Relaxed structures from a DFT study of one Rh atom on free-standing pristine graphene, at 6% biaxial tension

They can include metastable forms and reference structures, such as a clean host or a free molecule. Learned potentials proposed many of the starting structures, and made any amorphous part.

A slab (C72Rh, net moment 3 μB), relaxed in r2SCAN+rVV10:
73
Lattice="15.6122 0 0 -7.8061 13.5206 0 0 0 14" pbc="T T F"
Rh 13.245 0.001 6.357
C 14.983 0.674 6.808
C 7.177 12.848 6.808
C 0.281 1.557 7.325
C 8.087 11.964 7.325
C 12.663 1.572 7.416
C 4.856 11.949 7.415
C 1.52 0.763 7.531
C 0.074 3.03 7.473
C 12.908 2.999 7.513
C -1.302 3.718 7.493
C 6.504 9.803 7.492
C 5.102 10.522 7.512
C 7.88 10.491 7.472
C -6.286 12.758 7.53
C 3.988 0.759 7.643
C 6.483 0.758 7.637
C 8.978 0.763 7.63
C 11.459 0.8 7.596
C 2.735 1.522 7.616
C 5.229 1.521 7.637
C 7.736 1.52 7.633
C 10.222 1.538 7.615
C 2.661 3.03 7.599
C 5.21 3.033 7.624
C 7.757 3.036 7.624
C 10.307 3.034 7.611
C 1.337 3.781 7.569
C 3.922 3.785 7.612
C 6.483 3.791 7.618
C 9.04 3.79 7.617
C 11.632 3.771 7.599
C -1.315 5.212 7.554
C 1.305 5.267 7.588
C 3.902 5.29 7.604
C 6.486 5.294 7.603
C 9.065 5.285 7.607
C 11.667 5.258 7.599
C -2.626 5.977 7.584
C -0.012 5.981 7.578
C 2.596 6.021 7.601
C 5.189 6.046 7.598
C 7.779 6.04 7.597
C 10.379 6.014 7.603
C -2.617 7.475 7.599
C -0.028 7.48 7.597
C 2.572 7.507 7.603
C 5.18 7.544 7.584
C 7.794 7.54 7.577
C 10.402 7.499 7.601
C -3.904 8.231 7.605
C -1.32 8.227 7.603
C 1.259 8.235 7.607
C 3.861 8.263 7.599
C 6.491 8.309 7.554
C 9.111 8.254 7.587
C -3.884 9.736 7.612
C -1.323 9.73 7.618
C 1.235 9.73 7.616
C 3.825 9.75 7.598
C 9.143 9.74 7.568
C -5.145 10.491 7.598
C -2.596 10.488 7.624
C -0.049 10.484 7.624
C 2.501 10.486 7.611
C -5.071 11.999 7.616
C -2.577 12 7.637
C -0.07 12.001 7.633
C 2.416 11.983 7.615
C 3.653 12.72 7.595
C -3.819 12.762 7.643
C -1.323 12.763 7.637
C 1.172 12.757 7.63

A slab (C72Rh, net moment 3 μB), relaxed in r2SCAN+rVV10:
73
Lattice="15.6122 0 0 -7.8061 13.5206 0 0 0 14" pbc="T T F"
C 0 1.536 6.148
C 7.795 11.999 6.149
C 1.312 0.776 6.152
C 3.906 0.764 6.175
C 6.503 0.758 6.176
C 9.099 0.759 6.176
C 11.698 0.763 6.18
C 14.299 0.764 6.167
C 2.616 1.524 6.166
C 5.202 1.511 6.175
C 7.8 1.51 6.176
C 10.397 1.512 6.177
C 12.985 1.521 6.184
C -0.004 3.036 6.162
C 2.605 3.022 6.166
C 5.202 3.015 6.173
C 7.8 3.013 6.175
C 10.4 3.014 6.177
C 12.998 3.016 6.178
C -1.307 3.773 6.173
C 1.3 3.776 6.165
C 3.901 3.768 6.17
C 6.5 3.765 6.174
C 9.099 3.765 6.175
C 11.699 3.767 6.176
C -1.307 5.269 6.173
C 1.299 5.271 6.17
C 3.9 5.269 6.171
C 6.5 5.265 6.173
C 9.101 5.265 6.175
C 11.702 5.267 6.175
C -2.609 6.019 6.175
C -0.004 6.02 6.172
C 2.599 6.02 6.171
C 5.199 6.017 6.172
C 7.8 6.016 6.173
C 10.402 6.017 6.175
C -2.607 7.518 6.175
C -0.004 7.519 6.173
C 2.597 7.518 6.172
C 5.196 7.515 6.171
C 7.8 7.515 6.172
C 10.405 7.516 6.174
C -3.907 8.268 6.175
C -1.305 8.27 6.174
C 1.295 8.27 6.173
C 3.896 8.266 6.171
C 6.497 8.264 6.17
C 9.102 8.266 6.173
C -3.904 9.768 6.176
C -1.303 9.77 6.175
C 1.296 9.77 6.173
C 3.894 9.767 6.17
C 6.495 9.759 6.165
C 9.102 9.762 6.173
C -5.203 10.519 6.178
C -2.605 10.521 6.177
C -0.005 10.522 6.175
C 2.594 10.52 6.173
C 5.19 10.513 6.166
C 7.798 10.499 6.162
C -5.189 12.013 6.184
C -2.602 12.023 6.177
C -0.005 12.025 6.176
C 2.593 12.024 6.175
C 5.179 12.012 6.166
C -6.504 12.771 6.167
C -3.903 12.772 6.18
C -1.304 12.776 6.176
C 1.293 12.777 6.176
C 3.89 12.771 6.175
C 6.482 12.759 6.152
Rh 0.001 0.005 7.852

A slab (C72Rh, net moment 3 μB), relaxed in r2SCAN+rVV10:
73
Lattice="15.6122 0 0 -7.8061 13.5206 0 0 0 14" pbc="T T F"
Rh 7.802 13.512 6.149
C 6.507 0.749 7.825
C 3.911 0.755 7.826
C 9.103 0.75 7.826
C 11.701 0.753 7.823
C 14.302 0.753 7.834
C 0.006 1.524 7.849
C 2.621 1.515 7.837
C 5.207 1.502 7.826
C 7.804 1.501 7.826
C 10.402 1.503 7.825
C 12.989 1.512 7.818
C 0.001 3.027 7.835
C 2.61 3.014 7.835
C 5.206 3.006 7.828
C 7.805 3.004 7.827
C 10.404 3.004 7.826
C 13.003 3.006 7.823
C -1.301 3.764 7.827
C 1.305 3.767 7.835
C 3.906 3.76 7.83
C 6.504 3.756 7.828
C 9.103 3.756 7.827
C 11.704 3.758 7.826
C -1.302 5.261 7.828
C 1.303 5.263 7.831
C 3.904 5.261 7.83
C 6.504 5.256 7.828
C 9.105 5.256 7.827
C 11.707 5.258 7.828
C -2.605 6.01 7.828
C 0 6.012 7.829
C 2.603 6.012 7.83
C 5.203 6.008 7.829
C 7.804 6.007 7.828
C 10.406 6.008 7.827
C -2.602 7.509 7.827
C 0 7.511 7.828
C 2.601 7.51 7.829
C 5.201 7.506 7.83
C 7.804 7.506 7.829
C 10.409 7.507 7.827
C -3.902 8.259 7.826
C -1.301 8.261 7.827
C 1.3 8.261 7.828
C 3.9 8.257 7.829
C 6.501 8.255 7.83
C 9.107 8.257 7.827
C -3.899 9.76 7.824
C -1.299 9.762 7.825
C 1.3 9.762 7.827
C 3.899 9.758 7.83
C 6.499 9.751 7.834
C 9.105 9.754 7.825
C -5.198 10.512 7.82
C -2.6 10.513 7.823
C -0.001 10.514 7.825
C 2.598 10.512 7.828
C 5.195 10.504 7.834
C 7.803 10.49 7.833
C -5.185 12.005 7.816
C -2.597 12.015 7.823
C 0 12.016 7.825
C 2.597 12.015 7.826
C 5.183 12.003 7.837
C 7.799 11.993 7.848
C -6.498 12.765 7.833
C -3.897 12.764 7.821
C -1.299 12.768 7.824
C 1.297 12.768 7.825
C 3.893 12.763 7.827
C 1.32 0.768 7.851
C 6.484 12.75 7.851

A slab (C72Rh, net moment 3 μB), relaxed in r2SCAN+rVV10:
73
Lattice="15.6122 0 0 -7.8061 13.5206 0 0 0 14" pbc="T T F"
C 14.357 0.769 6.149
C 3.91 12.752 6.149
C 1.336 0.756 6.173
C 3.932 0.751 6.175
C 6.529 0.751 6.176
C 9.127 0.755 6.179
C 11.728 0.755 6.167
C 0.046 1.516 6.163
C 2.632 1.504 6.174
C 5.229 1.503 6.175
C 7.827 1.505 6.177
C 10.414 1.514 6.184
C 13.043 1.526 6.151
C 0.035 3.015 6.165
C 2.631 3.008 6.172
C 5.23 3.006 6.175
C 7.83 3.006 6.177
C 10.428 3.008 6.18
C 13.039 3.029 6.166
C -1.27 3.768 6.166
C 1.331 3.761 6.17
C 3.929 3.757 6.173
C 6.528 3.758 6.176
C 9.129 3.759 6.177
C 11.736 3.765 6.175
C -1.272 5.264 6.17
C 1.329 5.262 6.171
C 3.929 5.258 6.173
C 6.53 5.258 6.175
C 9.132 5.26 6.176
C 11.735 5.262 6.175
C -2.574 6.013 6.173
C 0.029 6.013 6.171
C 2.628 6.009 6.172
C 5.229 6.008 6.173
C 7.831 6.01 6.176
C 10.433 6.012 6.176
C -2.574 7.512 6.174
C 0.027 7.511 6.172
C 2.626 7.508 6.171
C 5.229 7.507 6.172
C 7.834 7.509 6.175
C 10.435 7.511 6.176
C -3.876 8.263 6.175
C -1.275 8.263 6.173
C 1.325 8.259 6.171
C 3.926 8.257 6.17
C 6.532 8.259 6.174
C 9.135 8.261 6.176
C -3.874 9.763 6.176
C -1.275 9.763 6.173
C 1.324 9.76 6.17
C 3.924 9.752 6.166
C 6.531 9.755 6.175
C 9.138 9.761 6.177
C -5.175 10.515 6.177
C -2.575 10.515 6.175
C 0.023 10.513 6.172
C 2.62 10.505 6.166
C 5.228 10.492 6.165
C 7.839 10.513 6.179
C -5.172 12.016 6.176
C -2.575 12.018 6.175
C 0.022 12.017 6.174
C 2.608 12.004 6.164
C 5.224 11.994 6.151
C 7.853 12.007 6.183
C -6.472 12.766 6.178
C -3.874 12.769 6.175
C -1.278 12.77 6.175
C 1.318 12.764 6.174
C 6.539 12.765 6.166
Rh 13.037 -0.001 7.851

A slab (C72Rh, net moment 3 μB), relaxed in r2SCAN+rVV10:
73
Lattice="15.6122 0 0 -7.8061 13.5206 0 0 0 14" pbc="T T F"
C 4.006 0.752 6.789
C 6.521 0.752 6.797
C 9.041 0.781 6.837
C 2.743 1.512 6.804
C 5.255 1.51 6.79
C 7.783 1.518 6.805
C 10.234 1.684 6.812
C 2.671 3.011 6.805
C 5.23 3.009 6.79
C 7.784 3.048 6.79
C 10.304 3.166 6.778
C 12.962 3.258 6.812
C -1.272 3.841 6.838
C 1.344 3.776 6.814
C 3.936 3.753 6.793
C 6.506 3.776 6.789
C 9.044 3.862 6.782
C 11.642 3.939 6.777
C 3.915 5.241 6.79
C -1.282 5.298 6.806
C 1.315 5.253 6.795
C 6.505 5.266 6.79
C 9.073 5.334 6.784
C 11.67 5.377 6.782
C 0.012 6.008 6.798
C 2.604 5.97 6.789
C 5.204 5.99 6.792
C 7.793 6.039 6.789
C -2.607 6.063 6.791
C 10.38 6.09 6.784
C 2.575 7.431 6.79
C -2.597 7.532 6.789
C -0.011 7.483 6.79
C 5.194 7.458 6.804
C 7.816 7.515 6.799
C 10.41 7.549 6.789
C 3.864 8.144 6.806
C 1.269 8.186 6.789
C 6.52 8.227 6.817
C -3.889 8.279 6.789
C -1.297 8.255 6.79
C 9.12 8.269 6.799
C -1.294 9.747 6.793
C 1.243 9.659 6.804
C 9.152 9.745 6.816
C -3.865 9.767 6.792
C -5.132 10.511 6.804
C -2.572 10.51 6.79
C -0.019 10.471 6.805
C -5.061 12.005 6.805
C -2.548 12.009 6.789
C -0.017 12.003 6.814
C -3.799 12.765 6.79
C -1.283 12.768 6.795
C 1.518 0.764 6.856
C 11.536 1.255 6.863
C 12.681 1.917 6.862
C 0.08 3.057 6.868
C 3.829 9.582 6.853
C 6.528 9.681 6.869
C 2.504 10.346 6.856
C 5.152 10.269 6.931
C 7.888 10.467 6.869
C 8.068 11.951 6.932
C 1.237 12.739 6.868
C -6.29 12.754 6.853
C 0.264 1.569 6.961
C 2.434 11.834 6.959
C 4.859 11.594 7.127
C 7.065 12.867 7.131
Rh 13.007 0.034 7.223
C 14.882 0.658 7.189
C 3.72 12.24 7.185

A slab (C72Rh, net moment 3 μB), relaxed in r2SCAN+rVV10:
73
Lattice="15.6122 0 0 -7.8061 13.5206 0 0 0 14" pbc="T T F"
Rh 13.03 0.003 6.149
C 1.328 0.756 7.826
C 3.924 0.751 7.825
C 6.521 0.751 7.825
C 9.119 0.755 7.821
C 11.719 0.755 7.833
C 0.038 1.516 7.836
C 2.624 1.504 7.826
C 5.221 1.503 7.825
C 7.819 1.504 7.823
C 10.406 1.514 7.816
C 13.035 1.527 7.849
C 0.027 3.015 7.835
C 2.623 3.008 7.828
C 5.222 3.006 7.825
C 7.822 3.006 7.823
C 10.42 3.008 7.82
C 13.03 3.029 7.835
C -1.278 3.768 7.834
C 1.323 3.761 7.83
C 3.921 3.757 7.827
C 6.52 3.758 7.825
C 9.121 3.759 7.823
C 11.728 3.766 7.825
C -1.28 5.264 7.83
C 1.321 5.262 7.829
C 3.921 5.258 7.827
C 6.522 5.258 7.825
C 9.124 5.26 7.824
C 11.727 5.262 7.826
C -2.583 6.013 7.828
C 0.02 6.013 7.829
C 2.62 6.009 7.828
C 5.221 6.008 7.827
C 7.823 6.01 7.825
C 10.425 6.012 7.825
C -2.583 7.512 7.827
C 0.018 7.511 7.828
C 2.618 7.508 7.829
C 5.221 7.507 7.828
C 7.826 7.509 7.825
C 10.427 7.511 7.825
C -3.884 8.263 7.825
C -1.283 8.263 7.827
C 1.317 8.259 7.829
C 3.918 8.257 7.83
C 6.524 8.259 7.826
C 9.127 8.261 7.825
C -3.882 9.763 7.825
C -1.283 9.763 7.827
C 1.316 9.759 7.83
C 3.916 9.752 7.834
C 6.523 9.755 7.826
C 9.13 9.761 7.823
C -5.183 10.515 7.824
C -2.583 10.515 7.825
C 0.015 10.513 7.828
C 2.612 10.505 7.834
C 5.22 10.492 7.835
C 7.831 10.513 7.821
C -5.18 12.016 7.824
C -2.583 12.018 7.825
C 0.014 12.017 7.826
C 2.6 12.004 7.836
C 5.216 11.994 7.849
C 7.845 12.007 7.817
C -6.481 12.765 7.821
C -3.882 12.769 7.825
C -1.286 12.77 7.825
C 1.31 12.764 7.826
C 6.531 12.765 7.833
C 14.348 0.769 7.851
C 3.902 12.752 7.85

A slab (C72Rh, net moment 3 μB), relaxed in r2SCAN+rVV10:
73
Lattice="15.6122 0 0 -7.8061 13.5206 0 0 0 14" pbc="T T F"
Rh 12.993 0.036 6.784
C 14.868 0.658 6.81
C 3.707 12.24 6.811
C 4.847 11.594 6.867
C 7.051 12.867 6.867
C 0.251 1.569 7.032
C 2.421 11.834 7.033
C 1.505 0.763 7.131
C 11.523 1.256 7.143
C 12.668 1.918 7.143
C 0.066 3.057 7.123
C 3.816 9.582 7.133
C 6.515 9.681 7.117
C 2.491 10.346 7.131
C 5.139 10.268 7.056
C 7.875 10.466 7.117
C 8.055 11.951 7.057
C 1.224 12.739 7.124
C -6.303 12.754 7.133
C 3.993 0.752 7.196
C 6.508 0.752 7.189
C 9.028 0.781 7.156
C 2.73 1.512 7.182
C 5.242 1.51 7.195
C 7.77 1.518 7.184
C 10.22 1.685 7.185
C 2.658 3.011 7.181
C 5.216 3.009 7.195
C 7.77 3.048 7.197
C 10.29 3.167 7.216
C 12.948 3.259 7.186
C -1.286 3.841 7.155
C 1.33 3.776 7.173
C 3.923 3.753 7.192
C 6.492 3.776 7.197
C 9.031 3.863 7.206
C 11.628 3.94 7.216
C 3.901 5.241 7.194
C -1.295 5.298 7.183
C 1.301 5.253 7.191
C 6.492 5.266 7.195
C 9.059 5.334 7.202
C 11.656 5.377 7.206
C -0.002 6.008 7.189
C 2.59 5.97 7.196
C 5.191 5.99 7.192
C 7.78 6.039 7.195
C -2.621 6.063 7.197
C 10.367 6.09 7.202
C 2.561 7.431 7.194
C -2.611 7.532 7.197
C -0.024 7.483 7.195
C 5.181 7.458 7.18
C 7.802 7.515 7.185
C 10.397 7.55 7.195
C 3.85 8.144 7.179
C 1.256 8.186 7.196
C 6.507 8.227 7.168
C -3.902 8.279 7.195
C -1.31 8.255 7.195
C 9.107 8.268 7.185
C -1.307 9.746 7.192
C 1.23 9.658 7.182
C 9.139 9.745 7.168
C -3.878 9.767 7.192
C -5.145 10.51 7.18
C -2.586 10.51 7.194
C -0.032 10.471 7.181
C -5.074 12.005 7.179
C -2.561 12.009 7.196
C -0.03 12.003 7.173
C -3.812 12.765 7.194
C -1.296 12.768 7.191
